Relaxed surfaces of MnV2O5 (Cmcm)

Miller indices refer to the conventional cell with roughly a = 3.7 Å, b = 10.3 Å, c = 11.1 Å. A slab's termination, or an adsorbate's site, needn't be the most stable one. Unless it was free, the lattice is the bulk crystal's, which may come from another functional.

A (011) slab with H2O added as an adsorbate (H2Mn8O41V16, net moment 2 μB), relaxed in r2SCAN+U with the first 16 atoms held:
67
Lattice="7.3172 0 0 3.5401 15.2162 0 0 0 23.3488" pbc="T T F"
O 7.238 13.777 6.041
O 3.574 13.557 6.093
O 3.586 11.05 7.232
O 7.243 11.046 7.224
V 7.233 12.954 7.395
V 3.574 12.811 7.479
O 1.892 5.344 7.818
O 5.407 5.338 7.763
Mn 5.471 10.383 7.763
Mn 9.019 10.373 7.761
O 5.437 8.296 7.907
O 9.13 8.295 7.9
V 7.324 4.787 8.127
O 5.358 12.789 8.081
O 9.108 12.791 8.08
V 3.69 4.807 8.239
O 7.296 3.126 8.525
O 3.585 3.301 8.916
V 1.799 6.99 8.873
V 5.442 6.998 8.879
O 3.581 14.334 8.913
O 7.242 14.374 8.922
O 7.272 6.428 9.226
Mn 7.35 1.397 9.437
O 3.625 6.324 9.35
Mn 3.688 1.367 9.537
V 5.413 14.026 9.574
V 9.069 14.027 9.576
O 5.416 10.329 9.862
O 9.108 10.326 9.86
O 1.843 0.722 10.171
O 5.538 0.725 10.168
O 1.795 7.58 10.757
O 5.447 7.587 10.753
O 5.442 13.187 10.965
O 9.041 13.186 10.967
V 5.434 9.505 11.263
V 9.095 9.501 11.26
Mn 7.28 6.954 11.408
Mn 3.62 6.973 11.552
O 3.699 1.921 11.708
O 7.358 2.028 11.664
O 3.605 9.161 11.942
O 7.265 9.17 11.94
V 1.863 1.332 12.059
V 5.537 1.326 12.06
O 7.351 5.039 12.054
O 3.699 5.276 12.52
V 3.689 3.598 12.834
V 7.347 3.577 12.817
O 5.486 10.68 12.781
O 9.05 10.684 12.776
O 1.825 0.016 13.026
O 5.568 0.01 13.027
Mn 5.376 13.14 13.022
Mn 9.142 13.132 13.022
O 1.83 2.969 13.132
O 5.543 2.962 13.13
V 7.267 10.68 13.381
V 3.609 10.539 13.467
O 3.605 12.452 13.543
O 7.256 12.452 13.552
O 7.345 3.977 14.844
O 7.271 10.013 14.807
O 3.601 9.828 14.88
H 6.563 3.621 15.285
H 8.131 3.621 15.279

A (011) slab with H2O added as an adsorbate (H2Mn8O41V16, net moment 2 μB), relaxed in r2SCAN+U with the first 16 atoms held:
67
Lattice="7.3172 0 0 3.5401 15.2162 0 0 0 23.3488" pbc="T T F"
O 7.238 13.777 6.041
O 3.574 13.557 6.093
O 3.586 11.05 7.232
O 7.243 11.046 7.224
V 7.233 12.954 7.395
V 3.574 12.811 7.479
O 1.892 5.344 7.818
O 5.407 5.338 7.763
Mn 5.471 10.383 7.763
Mn 9.019 10.373 7.761
O 5.437 8.296 7.907
O 9.13 8.295 7.9
V 7.324 4.787 8.127
O 5.358 12.789 8.081
O 9.108 12.791 8.08
V 3.69 4.807 8.239
O 7.293 3.119 8.524
O 3.584 3.294 8.905
V 1.783 6.992 8.882
V 5.45 6.999 8.883
O 3.584 14.33 8.926
O 7.249 14.365 8.922
O 7.269 6.43 9.212
Mn 7.364 1.373 9.399
O 3.62 6.317 9.364
Mn 3.705 1.37 9.523
V 5.423 14.019 9.578
V 9.068 14.013 9.585
O 5.328 10.361 9.831
O 9.206 10.353 9.835
O 1.872 0.718 10.162
O 5.538 0.712 10.173
O 5.448 7.605 10.744
O 1.765 7.589 10.778
O 5.463 13.189 10.975
O 9.025 13.176 10.98
V 5.411 9.523 11.218
V 9.127 9.517 11.225
Mn 3.612 6.956 11.53
O 7.377 1.977 11.599
Mn 7.248 6.986 11.553
O 3.731 1.944 11.724
O 7.272 9.305 11.821
O 7.43 4.96 11.854
O 3.613 9.148 11.943
V 1.895 1.325 12.049
V 5.551 1.314 12.054
O 3.763 5.297 12.586
V 7.333 3.536 12.664
O 5.484 10.707 12.735
O 9.067 10.68 12.768
V 3.701 3.607 12.869
O 1.869 0.01 13.016
O 5.565 -0.001 13.016
Mn 5.386 13.13 13.036
Mn 9.146 13.115 13.037
O 1.81 2.984 13.089
O 5.612 2.989 13.142
V 7.269 10.651 13.319
V 3.627 10.528 13.455
O 3.611 12.44 13.555
O 7.266 12.4 13.608
O 6.61 7.2 13.699
H 5.811 6.818 14.078
H 6.77 8.046 14.17
O 7.225 9.789 14.662
O 3.663 9.784 14.854

A (011) slab with H2O added as an adsorbate (H2Mn8O41V16, net moment 2 μB), relaxed in r2SCAN+U with the first 16 atoms held:
67
Lattice="7.3172 0 0 3.5401 15.2162 0 0 0 23.3488" pbc="T T F"
O 7.238 13.777 6.041
O 3.574 13.557 6.093
O 3.586 11.05 7.232
O 7.243 11.046 7.224
V 7.233 12.954 7.395
V 3.574 12.811 7.479
O 1.892 5.344 7.818
O 5.407 5.338 7.763
Mn 5.471 10.383 7.763
Mn 9.019 10.373 7.761
O 5.437 8.296 7.907
O 9.13 8.295 7.9
V 7.324 4.787 8.127
O 5.358 12.789 8.081
O 9.108 12.791 8.08
V 3.69 4.807 8.239
O 7.305 3.129 8.555
O 3.575 3.293 8.9
V 1.794 6.991 8.874
V 5.447 7 8.883
O 3.583 14.324 8.917
O 7.238 14.38 8.928
O 7.272 6.416 9.232
O 3.625 6.329 9.347
Mn 3.67 1.362 9.528
Mn 7.367 1.407 9.465
V 5.409 14.002 9.581
V 9.071 14.033 9.575
O 5.434 10.338 9.857
O 9.089 10.344 9.855
O 1.829 0.684 10.205
O 5.545 0.747 10.159
O 1.778 7.596 10.748
O 5.463 7.599 10.749
O 5.441 13.153 10.966
O 9.041 13.208 10.975
V 5.444 9.515 11.259
V 9.085 9.512 11.252
Mn 7.282 6.937 11.45
Mn 3.618 7.03 11.534
O 3.651 1.939 11.67
O 7.414 1.991 11.784
O 3.606 9.182 11.918
O 7.264 9.175 11.949
V 5.527 1.341 12.037
V 1.881 1.254 12.08
O 7.379 5.071 12.183
O 3.657 5.324 12.464
V 3.711 3.657 12.774
O 5.488 10.693 12.781
O 9.051 10.679 12.775
V 7.297 3.589 12.935
O 5.512 0.039 13.02
O 5.492 3.015 12.99
Mn 5.383 13.064 13.023
Mn 9.134 13.155 13.04
O 5.434 15.154 13.029
O 1.94 2.907 13.356
V 7.277 10.667 13.39
V 3.604 10.539 13.462
O 3.589 12.454 13.542
O 7.272 12.439 13.57
H 1.726 2.876 14.31
O 7.401 3.628 14.772
O 7.278 9.991 14.808
O 3.6 9.819 14.867
H 6.58 3.579 15.27

A (011) slab with H2O added as an adsorbate (H2Mn8O41V16, net moment 2 μB), relaxed in r2SCAN+U with the first 16 atoms held:
67
Lattice="7.3172 0 0 3.5401 15.2162 0 0 0 23.3488" pbc="T T F"
O 7.238 13.777 6.041
O 3.574 13.557 6.093
O 3.586 11.05 7.232
O 7.243 11.046 7.224
V 7.233 12.954 7.395
V 3.574 12.811 7.479
O 1.892 5.344 7.818
O 5.407 5.338 7.763
Mn 5.471 10.383 7.763
Mn 9.019 10.373 7.761
O 5.437 8.296 7.907
O 9.13 8.295 7.9
V 7.324 4.787 8.127
O 5.358 12.789 8.081
O 9.108 12.791 8.08
V 3.69 4.807 8.239
O 7.296 3.127 8.529
O 3.584 3.3 8.912
V 1.798 6.99 8.873
V 5.442 6.999 8.879
O 3.58 14.329 8.913
O 7.241 14.373 8.923
O 7.272 6.425 9.229
O 3.625 6.325 9.349
Mn 7.349 1.397 9.437
Mn 3.685 1.365 9.536
V 5.411 14.024 9.574
V 9.068 14.025 9.577
O 5.42 10.328 9.862
O 9.104 10.326 9.86
O 1.837 0.72 10.169
O 5.538 0.725 10.166
O 1.793 7.579 10.758
O 5.45 7.587 10.753
O 5.442 13.187 10.967
O 9.04 13.187 10.969
V 5.436 9.505 11.263
V 9.093 9.5 11.26
Mn 7.281 6.948 11.411
Mn 3.621 6.978 11.552
O 3.695 1.918 11.699
O 7.354 2.027 11.67
O 3.606 9.162 11.939
O 7.265 9.171 11.943
V 1.861 1.329 12.058
V 5.531 1.325 12.057
O 7.342 5.044 12.092
O 3.692 5.28 12.515
V 3.684 3.601 12.825
V 7.341 3.568 12.827
O 5.486 10.683 12.78
O 9.051 10.681 12.777
O 1.827 0.016 13.029
O 5.56 0.012 13.03
Mn 5.375 13.137 13.023
Mn 9.142 13.135 13.025
O 1.831 2.967 13.125
O 5.535 2.962 13.123
V 7.268 10.68 13.383
V 3.609 10.538 13.466
O 3.604 12.451 13.547
O 7.258 12.452 13.555
O 7.27 10.014 14.808
O 7.337 3.884 14.867
O 3.603 9.823 14.878
H 6.549 3.522 15.291
H 8.122 3.521 15.294

A (011) slab with NH3 added as an adsorbate (H3Mn8NO40V16, net moment 2 μB), relaxed in r2SCAN+U with the first 16 atoms held:
68
Lattice="7.3172 0 0 3.5401 15.2162 0 0 0 23.3488" pbc="T T F"
O 7.238 13.777 6.041
O 3.574 13.557 6.093
O 3.586 11.05 7.232
O 7.243 11.046 7.224
V 7.233 12.954 7.395
V 3.574 12.811 7.479
O 1.892 5.344 7.818
O 5.407 5.338 7.763
Mn 5.471 10.383 7.763
Mn 9.019 10.373 7.761
O 5.437 8.296 7.907
O 9.13 8.295 7.9
V 7.324 4.787 8.127
O 5.358 12.789 8.081
O 9.108 12.791 8.08
V 3.69 4.807 8.239
O 7.302 3.106 8.432
V 1.784 6.993 8.873
V 5.426 6.995 8.877
O 3.609 14.343 8.901
O 3.599 3.311 8.95
O 7.249 14.349 8.951
O 7.257 6.427 9.233
Mn 7.391 1.386 9.346
O 3.608 6.32 9.342
Mn 3.733 1.375 9.565
V 5.428 14.004 9.609
V 9.102 14.031 9.556
O 5.323 10.336 9.855
O 9.034 10.369 9.865
O 5.581 0.724 10.147
O 1.881 0.729 10.151
O 9.089 7.631 10.727
O 5.38 7.554 10.758
O 9.166 13.152 10.919
O 5.462 13.22 11.038
V 5.348 9.461 11.232
V 9.009 9.559 11.271
Mn 7.257 7.014 11.416
O 7.347 2.185 11.466
Mn 3.543 6.959 11.556
O 3.818 1.844 11.814
O 7.212 9.141 11.886
O 3.479 9.176 11.949
V 1.861 1.359 12.016
V 5.683 1.391 12.02
O 7.477 5.159 12.116
H 7.28 14.629 12.286
O 3.714 5.231 12.47
V 7.346 3.617 12.697
O 5.401 10.472 12.784
O 8.896 10.829 12.837
V 3.721 3.572 12.857
Mn 9.235 13.078 12.949
O 6.04 0.122 12.996
O 1.818 2.981 13.058
N 7.314 13.99 13.079
O 4.879 15.11 13.109
O 5.661 3.038 13.173
Mn 5.552 13.135 13.202
H 3.905 15.11 13.241
O 3.768 12.471 13.448
V 7.145 10.434 13.546
V 3.555 10.536 13.455
H 7.351 14.6 13.896
O 6.624 11.918 14.271
O 7.278 9.37 14.699
O 3.487 9.874 14.884

A (011) slab with NH3 added as an adsorbate (H3Mn8NO40V16), relaxed in r2SCAN+U with the first 16 atoms held:
68
Lattice="7.3172 0 0 3.5401 15.2162 0 0 0 23.3488" pbc="T T F"
O 7.238 13.777 6.041
O 3.574 13.557 6.093
O 3.586 11.05 7.232
O 7.243 11.046 7.224
V 7.233 12.954 7.395
V 3.574 12.811 7.479
O 1.892 5.344 7.818
O 5.407 5.338 7.763
Mn 5.471 10.383 7.763
Mn 9.019 10.373 7.761
O 5.437 8.296 7.907
O 9.13 8.295 7.9
V 7.324 4.787 8.127
O 5.358 12.789 8.081
O 9.108 12.791 8.08
V 3.69 4.807 8.239
O 7.295 3.137 8.572
O 3.58 3.295 8.897
V 1.789 6.99 8.872
V 5.451 6.998 8.879
O 3.58 14.328 8.925
O 7.241 14.369 8.918
O 7.272 6.422 9.23
O 3.625 6.326 9.35
Mn 3.686 1.366 9.515
Mn 7.35 1.41 9.503
V 5.412 14.021 9.577
V 9.068 14.025 9.579
O 5.4 10.328 9.862
O 9.124 10.325 9.86
O 1.866 0.716 10.179
O 5.512 0.723 10.175
O 1.794 7.577 10.756
O 5.449 7.587 10.753
O 5.44 13.18 10.968
O 9.04 13.184 10.971
V 5.431 9.504 11.262
V 9.099 9.497 11.259
Mn 3.621 6.968 11.481
Mn 7.28 6.953 11.479
O 7.354 1.91 11.707
O 3.697 2.011 11.697
O 7.265 9.185 11.929
O 3.606 9.139 11.951
V 1.869 1.317 12.071
V 5.525 1.319 12.072
O 3.7 5.087 12.232
O 7.336 5.271 12.475
V 7.342 3.593 12.822
O 5.482 10.675 12.783
O 9.055 10.672 12.78
V 3.686 3.568 12.877
O 1.913 0.001 13.043
O 5.478 0.002 13.041
Mn 5.379 13.129 13.024
Mn 9.14 13.131 13.025
O 1.87 2.958 13.124
O 5.498 2.954 13.13
V 7.269 10.667 13.383
V 3.609 10.529 13.472
O 3.603 12.442 13.548
O 7.26 12.433 13.567
O 7.27 9.982 14.801
O 3.604 9.808 14.883
N 3.69 3.961 14.965
H 4.409 4.626 15.233
H 2.79 4.309 15.279
H 3.879 3.096 15.464

A (011) slab with NH3 added as an adsorbate (H3Mn8NO40V16, net moment 2 μB), relaxed in r2SCAN+U with the first 16 atoms held:
68
Lattice="7.3172 0 0 3.5401 15.2162 0 0 0 23.3488" pbc="T T F"
O 7.238 13.777 6.041
O 3.574 13.557 6.093
O 3.586 11.05 7.232
O 7.243 11.046 7.224
V 7.233 12.954 7.395
V 3.574 12.811 7.479
O 1.892 5.344 7.818
O 5.407 5.338 7.763
Mn 5.471 10.383 7.763
Mn 9.019 10.373 7.761
O 5.437 8.296 7.907
O 9.13 8.295 7.9
V 7.324 4.787 8.127
O 5.358 12.789 8.081
O 9.108 12.791 8.08
V 3.69 4.807 8.239
O 7.292 3.117 8.517
O 3.582 3.29 8.898
V 1.779 6.992 8.883
V 5.453 7.001 8.887
O 3.584 14.335 8.919
O 7.249 14.361 8.921
O 7.267 6.433 9.202
Mn 7.365 1.365 9.378
O 3.62 6.318 9.367
Mn 3.705 1.366 9.503
V 5.422 14.017 9.575
V 9.07 14.014 9.581
O 5.34 10.362 9.833
O 9.18 10.352 9.839
O 1.875 0.715 10.15
O 5.535 0.713 10.161
O 5.454 7.607 10.755
O 9.074 7.592 10.778
O 5.447 13.187 10.972
O 9.039 13.18 10.977
V 5.412 9.529 11.225
V 9.114 9.521 11.233
Mn 3.607 6.962 11.518
O 7.378 1.951 11.579
Mn 7.254 6.987 11.595
O 3.729 1.947 11.707
O 7.445 4.925 11.773
O 3.607 9.155 11.941
O 7.264 9.304 11.851
V 1.898 1.319 12.035
V 5.546 1.313 12.038
V 7.333 3.521 12.613
O 3.744 5.304 12.593
O 5.475 10.71 12.747
V 3.695 3.608 12.848
O 9.064 10.695 12.768
O 1.874 0.012 13.012
O 5.557 0.008 13.011
Mn 5.373 13.137 13.031
Mn 9.148 13.126 13.033
O 1.806 2.983 13.071
O 5.611 3.002 13.112
V 7.267 10.685 13.328
V 3.618 10.533 13.458
O 3.606 12.447 13.565
O 7.261 12.442 13.573
N 6.731 7.028 13.805
H 5.819 6.608 13.972
H 6.699 7.975 14.194
H 7.385 6.528 14.399
O 7.24 9.9 14.708
O 3.643 9.78 14.852

A (011) slab with NH3 added as an adsorbate (H3Mn8NO40V16, net moment 2 μB), relaxed in r2SCAN+U with the first 16 atoms held:
68
Lattice="7.3172 0 0 3.5401 15.2162 0 0 0 23.3488" pbc="T T F"
O 7.238 13.777 6.041
O 3.574 13.557 6.093
O 3.586 11.05 7.232
O 7.243 11.046 7.224
V 7.233 12.954 7.395
V 3.574 12.811 7.479
O 1.892 5.344 7.818
O 5.407 5.338 7.763
Mn 5.471 10.383 7.763
Mn 9.019 10.373 7.761
O 5.437 8.296 7.907
O 9.13 8.295 7.9
V 7.324 4.787 8.127
O 5.358 12.789 8.081
O 9.108 12.791 8.08
V 3.69 4.807 8.239
O 7.296 3.131 8.54
O 3.585 3.302 8.915
V 1.8 6.99 8.872
V 5.441 6.998 8.878
O 3.58 14.325 8.917
O 7.241 14.371 8.924
O 7.272 6.427 9.227
O 3.625 6.322 9.353
Mn 3.685 1.367 9.544
Mn 7.349 1.403 9.458
V 5.411 14.022 9.577
V 9.068 14.025 9.58
O 5.417 10.329 9.862
O 9.108 10.326 9.86
O 1.84 0.717 10.174
O 5.536 0.723 10.171
O 1.8 7.579 10.756
O 5.445 7.587 10.751
O 5.443 13.183 10.969
O 9.038 13.184 10.972
V 5.434 9.505 11.262
V 9.096 9.5 11.259
Mn 7.281 6.959 11.397
Mn 3.622 6.966 11.555
O 3.696 1.925 11.7
O 7.355 2.014 11.682
O 3.606 9.161 11.94
O 7.265 9.169 11.938
V 1.86 1.329 12.065
V 5.533 1.326 12.065
O 7.346 5.074 12.115
O 3.69 5.291 12.567
V 3.686 3.599 12.836
V 7.344 3.588 12.836
O 5.487 10.677 12.782
O 9.051 10.677 12.778
O 1.832 0.014 13.035
O 5.556 0.011 13.035
Mn 5.376 13.14 13.026
Mn 9.143 13.137 13.027
O 1.831 2.97 13.117
O 5.54 2.968 13.117
V 7.268 10.675 13.384
V 3.61 10.534 13.467
O 3.604 12.444 13.549
O 7.259 12.444 13.562
O 7.271 9.997 14.806
N 7.339 4.15 14.889
O 3.602 9.809 14.875
H 6.49 4.644 15.143
H 8.135 4.735 15.123
H 7.393 3.319 15.469

A (011) slab with NH3 added as an adsorbate (H3Mn8NO40V16), relaxed in r2SCAN+U with the first 16 atoms held:
68
Lattice="7.3172 0 0 3.5401 15.2162 0 0 0 23.3488" pbc="T T F"
O 7.238 13.777 6.041
O 3.574 13.557 6.093
O 3.586 11.05 7.232
O 7.243 11.046 7.224
V 7.233 12.954 7.395
V 3.574 12.811 7.479
O 1.892 5.344 7.818
O 5.407 5.338 7.763
Mn 5.471 10.383 7.763
Mn 9.019 10.373 7.761
O 5.437 8.296 7.907
O 9.13 8.295 7.9
V 7.324 4.787 8.127
O 5.358 12.789 8.081
O 9.108 12.791 8.08
V 3.69 4.807 8.239
O 7.296 3.136 8.568
O 3.578 3.293 8.894
V 1.791 6.99 8.872
V 5.453 6.999 8.879
O 3.579 14.327 8.923
O 7.239 14.37 8.919
O 7.273 6.416 9.237
O 3.626 6.335 9.341
Mn 3.685 1.364 9.516
Mn 7.35 1.41 9.494
V 5.408 14.021 9.578
V 9.064 14.026 9.579
O 5.428 10.328 9.862
O 9.14 10.326 9.86
O 1.862 0.715 10.18
O 5.515 0.723 10.174
O 1.797 7.578 10.756
O 5.458 7.586 10.754
O 5.428 13.18 10.969
O 9.027 13.184 10.97
V 5.446 9.504 11.263
V 9.107 9.499 11.258
Mn 7.285 6.942 11.478
Mn 3.626 6.974 11.48
O 7.356 1.941 11.695
O 3.699 2.003 11.698
O 3.616 9.14 11.947
O 7.275 9.188 11.933
V 1.867 1.326 12.069
V 5.533 1.328 12.068
O 3.696 5.084 12.193
O 7.343 5.285 12.518
V 7.345 3.601 12.835
O 5.491 10.677 12.782
O 9.065 10.676 12.779
V 3.689 3.576 12.865
O 1.898 0.009 13.039
O 5.506 0.009 13.033
Mn 5.387 13.136 13.027
Mn 9.152 13.134 13.024
O 1.879 2.965 13.124
O 5.495 2.963 13.13
V 7.278 10.674 13.381
V 3.619 10.53 13.469
O 3.613 12.442 13.551
O 7.266 12.441 13.558
O 7.279 9.997 14.803
N 3.686 4.062 14.932
O 3.614 9.804 14.877
H 2.802 4.466 15.224
H 4.43 4.711 15.165
H 3.837 3.221 15.478
